Relaxed structures from a DFT study of Ir(CH2CCH2) adsorbed on Si-terminated IrSi(011) (axes b < a < c)

They can include metastable forms and reference structures, such as a clean host or a free molecule. Learned potentials proposed many of the starting structures, and made any amorphous part.

A slab (C3H4Ir49Si48), relaxed in rev-vdW-DF2 with the first 48 atoms held:
104
Lattice="13.176 0 0 -5.5698 11.9409 0 0 0 25" pbc="T T F"
Si 6.923 2.416 6
Si -0.296 2.818 6
Si 2.237 5.401 6
Si 8.194 5.803 6
Si -2.449 8.386 6
Si 3.507 8.788 6
Si 6.04 11.371 6
Si -1.179 11.774 6
Ir 0.398 0.6 6.788
Ir 4.62 2.107 6.788
Ir 8.888 3.585 6.788
Ir -0.066 5.092 6.788
Ir 4.201 6.571 6.788
Ir 8.423 8.078 6.788
Ir -0.485 9.556 6.788
Ir 3.737 11.063 6.788
Ir 6.696 0.194 7.05
Ir 10.963 1.672 7.05
Ir 2.009 3.179 7.05
Ir 6.277 4.657 7.05
Ir -2.677 6.164 7.05
Ir 1.59 7.643 7.05
Ir 5.812 9.15 7.05
Ir -3.096 10.628 7.05
Si 2.703 0.961 7.837
Si 8.66 1.364 7.837
Si 11.193 3.947 7.837
Si 3.973 4.349 7.837
Si 6.506 6.932 7.837
Si -0.713 7.334 7.837
Si 1.82 9.917 7.837
Si 7.777 10.319 7.837
Si 12.434 0.724 8.916
Si 5.215 1.126 8.916
Si 7.747 3.709 8.916
Si 0.528 4.111 8.916
Si 3.061 6.694 8.916
Si 9.018 7.096 8.916
Si -1.625 9.68 8.916
Si 4.331 10.082 8.916
Ir 10.131 0.415 9.704
Ir 1.222 1.894 9.704
Ir 5.444 3.401 9.704
Ir 9.712 4.879 9.704
Ir 0.758 6.386 9.704
Ir 5.025 7.864 9.704
Ir -3.929 9.371 9.704
Ir 0.339 10.849 9.704
Ir 7.533 1.511 9.925
Ir -1.381 2.975 9.932
Ir 2.841 4.489 9.92
Ir 7.115 5.966 9.912
Ir -1.848 7.479 9.918
Ir 2.444 8.988 9.943
Ir -2.254 11.934 9.907
Ir 6.634 10.442 9.968
Si 3.513 2.27 10.748
Si -1.181 5.265 10.743
Si 4.827 5.631 10.735
Si 0.129 8.631 10.735
Si -4.525 11.593 10.726
Si 9.534 2.631 10.786
Si 7.327 8.237 10.759
Si 2.619 11.265 10.784
Si 5.253 11.443 11.765
Si 0.121 2.151 11.883
Si 6.143 2.473 11.872
Si 8.614 5.145 11.876
Si 1.453 5.477 11.885
Si 3.947 8.072 11.861
Si -3.258 8.5 11.911
Si -0.758 11.094 11.888
Ir 6.88 0.274 12.644
Ir 2.17 3.272 12.597
Ir 6.311 4.81 12.57
Ir -2.53 6.272 12.597
Ir 1.607 7.813 12.562
Ir -3.079 10.817 12.585
Ir 11.037 1.835 12.702
Ir 4.205 1.336 12.801
Ir 8.377 2.89 12.813
Ir -0.494 4.333 12.796
Ir 3.703 5.858 12.799
Ir 8.008 7.338 12.8
Ir -1 8.858 12.796
Ir 5.943 9.242 12.84
Ir 3.32 10.189 12.766
Ir 7.534 11.858 12.807
Si 4.431 3.607 13.418
Si 10.352 4.05 13.426
Si -0.263 6.616 13.401
Si 5.7 6.959 13.413
Si 1.872 1.059 13.452
Si 0.984 9.999 13.452
Si 8.3 9.604 13.69
Si 8.847 0.819 13.84
Ir 5.196 11.535 14.162
C 6.038 9.692 14.886
H 3.922 9.445 15.426
C 7.461 9.634 15.421
C 4.868 9.952 15.647
H 7.617 8.706 15.999
H 7.712 10.497 16.061
H 4.995 10.252 16.695

A slab (C3H4Ir49Si48), relaxed in rev-vdW-DF2 with the first 48 atoms held:
104
Lattice="13.176 0 0 -5.5698 11.9409 0 0 0 25" pbc="T T F"
Si 6.923 2.416 6
Si -0.296 2.818 6
Si 2.237 5.401 6
Si 8.194 5.803 6
Si -2.449 8.386 6
Si 3.507 8.788 6
Si 6.04 11.371 6
Si -1.179 11.774 6
Ir 0.398 0.6 6.788
Ir 4.62 2.107 6.788
Ir 8.888 3.585 6.788
Ir -0.066 5.092 6.788
Ir 4.201 6.571 6.788
Ir 8.423 8.078 6.788
Ir -0.485 9.556 6.788
Ir 3.737 11.063 6.788
Ir 6.696 0.194 7.05
Ir 10.963 1.672 7.05
Ir 2.009 3.179 7.05
Ir 6.277 4.657 7.05
Ir -2.677 6.164 7.05
Ir 1.59 7.643 7.05
Ir 5.812 9.15 7.05
Ir -3.096 10.628 7.05
Si 2.703 0.961 7.837
Si 8.66 1.364 7.837
Si 11.193 3.947 7.837
Si 3.973 4.349 7.837
Si 6.506 6.932 7.837
Si -0.713 7.334 7.837
Si 1.82 9.917 7.837
Si 7.777 10.319 7.837
Si 12.434 0.724 8.916
Si 5.215 1.126 8.916
Si 7.747 3.709 8.916
Si 0.528 4.111 8.916
Si 3.061 6.694 8.916
Si 9.018 7.096 8.916
Si -1.625 9.68 8.916
Si 4.331 10.082 8.916
Ir 10.131 0.415 9.704
Ir 1.222 1.894 9.704
Ir 5.444 3.401 9.704
Ir 9.712 4.879 9.704
Ir 0.758 6.386 9.704
Ir 5.025 7.864 9.704
Ir -3.929 9.371 9.704
Ir 0.339 10.849 9.704
Ir 7.532 1.514 9.925
Ir -1.382 2.971 9.945
Ir 2.843 4.492 9.921
Ir 7.114 5.962 9.91
Ir -1.85 7.481 9.915
Ir 2.436 8.977 9.939
Ir 6.634 10.455 9.913
Ir -2.257 11.933 9.902
Si 3.516 2.269 10.749
Si -1.185 5.271 10.737
Si 7.345 8.229 10.747
Si 0.126 8.629 10.74
Si -4.544 11.599 10.729
Si 9.534 2.624 10.801
Si 4.83 5.625 10.75
Si 2.607 11.265 10.764
Si 3.896 8.066 11.848
Si 5.243 11.469 11.755
Si 0.124 2.144 11.88
Si 6.158 2.493 11.883
Si 8.604 5.133 11.891
Si 1.451 5.474 11.886
Si -3.275 8.494 11.937
Si -0.765 11.101 11.887
Ir 6.874 0.274 12.643
Ir 2.172 3.268 12.597
Ir 6.311 4.838 12.596
Ir -2.537 6.262 12.597
Ir 1.592 7.807 12.581
Ir 5.929 9.224 12.554
Ir -3.084 10.812 12.562
Ir 11.036 1.794 12.744
Ir 3.327 10.231 12.749
Ir 4.217 1.347 12.808
Ir 8.392 2.867 12.834
Ir -0.5 4.324 12.777
Ir 3.692 5.864 12.81
Ir 7.996 7.346 12.828
Ir -1.009 8.858 12.794
Ir 7.535 11.847 12.813
Si 1.889 1.047 13.439
Si 4.434 3.622 13.421
Si 10.358 4.035 13.428
Si -0.277 6.607 13.406
Si 5.671 7.021 13.432
Si 0.985 9.997 13.425
Si 8.181 9.619 13.682
Si 8.941 0.719 13.769
Ir 5.307 11.356 14.217
C 7.762 9.938 15.578
C 6.432 10.569 15.576
H -4.637 10.666 15.872
H 4.811 9.193 16.069
C 5.142 10.243 16.073
H 7.825 9.06 16.241
H 4.661 10.863 16.835

A slab (C3H4Ir49Si48), relaxed in rev-vdW-DF2 with the first 48 atoms held:
104
Lattice="13.176 0 0 -5.5698 11.9409 0 0 0 25" pbc="T T F"
Si 6.923 2.416 6
Si -0.296 2.818 6
Si 2.237 5.401 6
Si 8.194 5.803 6
Si -2.449 8.386 6
Si 3.507 8.788 6
Si 6.04 11.371 6
Si -1.179 11.774 6
Ir 0.398 0.6 6.788
Ir 4.62 2.107 6.788
Ir 8.888 3.585 6.788
Ir -0.066 5.092 6.788
Ir 4.201 6.571 6.788
Ir 8.423 8.078 6.788
Ir -0.485 9.556 6.788
Ir 3.737 11.063 6.788
Ir 6.696 0.194 7.05
Ir 10.963 1.672 7.05
Ir 2.009 3.179 7.05
Ir 6.277 4.657 7.05
Ir -2.677 6.164 7.05
Ir 1.59 7.643 7.05
Ir 5.812 9.15 7.05
Ir -3.096 10.628 7.05
Si 2.703 0.961 7.837
Si 8.66 1.364 7.837
Si 11.193 3.947 7.837
Si 3.973 4.349 7.837
Si 6.506 6.932 7.837
Si -0.713 7.334 7.837
Si 1.82 9.917 7.837
Si 7.777 10.319 7.837
Si 12.434 0.724 8.916
Si 5.215 1.126 8.916
Si 7.747 3.709 8.916
Si 0.528 4.111 8.916
Si 3.061 6.694 8.916
Si 9.018 7.096 8.916
Si -1.625 9.68 8.916
Si 4.331 10.082 8.916
Ir 10.131 0.415 9.704
Ir 1.222 1.894 9.704
Ir 5.444 3.401 9.704
Ir 9.712 4.879 9.704
Ir 0.758 6.386 9.704
Ir 5.025 7.864 9.704
Ir -3.929 9.371 9.704
Ir 0.339 10.849 9.704
Ir 7.522 1.504 9.909
Ir -1.38 2.975 9.914
Ir 2.839 4.491 9.922
Ir 7.113 5.956 9.908
Ir -1.853 7.47 9.918
Ir 2.431 8.967 9.933
Ir 6.653 10.464 9.947
Ir -2.256 11.936 9.915
Si 3.514 2.275 10.727
Si 9.499 2.655 10.741
Si -1.183 5.255 10.743
Si 4.829 5.62 10.736
Si 7.335 8.227 10.737
Si 0.121 8.622 10.726
Si 2.602 11.251 10.743
Si -4.548 11.612 10.742
Si 0.093 2.117 11.847
Si 3.869 8.008 11.837
Si 5.197 11.393 11.769
Si 6.133 2.459 11.869
Si 8.581 5.088 11.892
Si 1.421 5.43 11.883
Si -3.306 8.426 11.909
Si -0.811 11.048 11.87
Ir 10.974 1.798 12.523
Ir 6.847 0.224 12.6
Ir 2.143 3.214 12.589
Ir 6.28 4.797 12.581
Ir -2.557 6.207 12.594
Ir 1.552 7.758 12.56
Ir 5.892 9.147 12.576
Ir -3.145 10.753 12.556
Ir 3.262 10.144 12.732
Ir 4.207 1.304 12.767
Ir 8.356 2.816 12.793
Ir -0.513 4.288 12.797
Ir 3.66 5.808 12.78
Ir 7.96 7.286 12.794
Ir -1.051 8.811 12.77
Ir 7.459 11.793 12.876
Si 1.915 0.995 13.359
Si 4.412 3.577 13.414
Si 10.331 3.972 13.424
Si -0.302 6.569 13.415
Si 5.628 6.968 13.449
Si 0.935 9.955 13.412
Si 8.914 0.664 13.726
Si 8.215 9.529 13.703
Ir 5.169 11.248 14.161
C 0.123 0.539 15.069
H -0.369 1.512 15.11
C 6.956 11.276 15.125
C 7.664 10.011 15.522
H 1.11 0.509 15.568
H 6.992 9.22 15.881
H -4.689 10.169 16.235
